Tetragonal Ni5AlAs from first principles

This crystal was modelled from Ni5GaAs (P4/mmm; itself a constructed crystal) by replacing Ga by Al.

r2SCAN: meta-GGA DFT (our DFT code), gave the structure
HSE06: hybrid DFT (our DFT code), at the r2SCAN geometry
PBEsol: plane-wave DFT (our DFT code), relaxed for itself

Computing times, on virtual CPUs of a shared AMD EPYC server
Method | k-points | One run
r2SCAN (our DFT code) | 10×10×6 | 66 s on 1 CPU
PBEsol (our DFT code) | 10×10×6 | 43 s on 1 CPU
LAK (VASP) | 10×10×6 | not given
HSE06 (our DFT code) | 8×8×5 | 1.7 min on 4 CPUs
PBEsol+DMFT (w2dynamics) | 14×14×8 | not given
One run is the wall time to compute the 7-atom cell from scratch, at fixed geometry with those k-points, plus any analysis of its bands, orbitals and charges, which differs between methods. DMFT's k-points and times are for primitive cells, which can have fewer atoms, and one run covers its bands and all the iterations of its loop.

The properties listed below are for a state with no moment on Ni. The resistivity is only the part that phonons cause in a perfect, ordered crystal, by the Boltzmann equation with harmonic phonons and no thermal expansion. In tests, half of 74 compounds measured 1.1 to 2 times r2SCAN's value, or 1.2 to 2.1 times PBEsol's, in part from their defects. A quarter measured more, carbides often several times as much, and a few about a third less than was computed. The mean over directions is the inverse of the mean conductivity, and is near a polycrystal's value. HSE06 tends to make a metal's bands too wide and its moments too large, so a GGA is often nearer to measurement. The density of states is a broadened average over interpolated bands, and can be 20% or more from the value at the Fermi level itself.

Property | Method and value
Formation energy (eV/atom) | r2SCAN gives −0.372, PBEsol gives −0.396
Volume per atom (Å³) | r2SCAN gives 11.84, PBEsol gives 11.75
Resistivity from phonons at 300 K (mean over directions), in μΩ cm | r2SCAN gives 11.7, PBEsol gives 11.5
Bulk modulus (GPa) | PBEsol gives 193
Density of states at E_F (states/eV per atom) | r2SCAN gives 0.19, HSE06 gives 0.11, PBEsol gives 0.20

It has no band gap in r2SCAN, and the states at the Fermi level are mainly Ni d. It has none in HSE06 either. Dynamical mean-field theory (PBEsol+DMFT in w2dynamics; U = 8.5 eV and J = 0.93 eV on Ni d; a static U of 2 eV on As p) describes the paramagnet at 600 K. Such results depend on U and J, and some true Mott insulators stay metals. The paramagnet is a Fermi liquid. It has a mass enhancement of 1.3 and no large unscreened d moment.

At 0 K, r2SCAN finds no imaginary vibration in a supercell of 224 atoms.

The crystal is tetragonal (P4/mmm). Its primitive cell in POSCAR format:
Ni5AlAs
1.0
3.6157 0 0
0 3.6157 0
0 0 6.3417
Ni Al As
5 1 1
Direct
0 0 0
0 0.5 0.2707
0 0.5 0.7293
0.5 0 0.2707
0.5 0 0.7293
0.5 0.5 0
0 0 0.5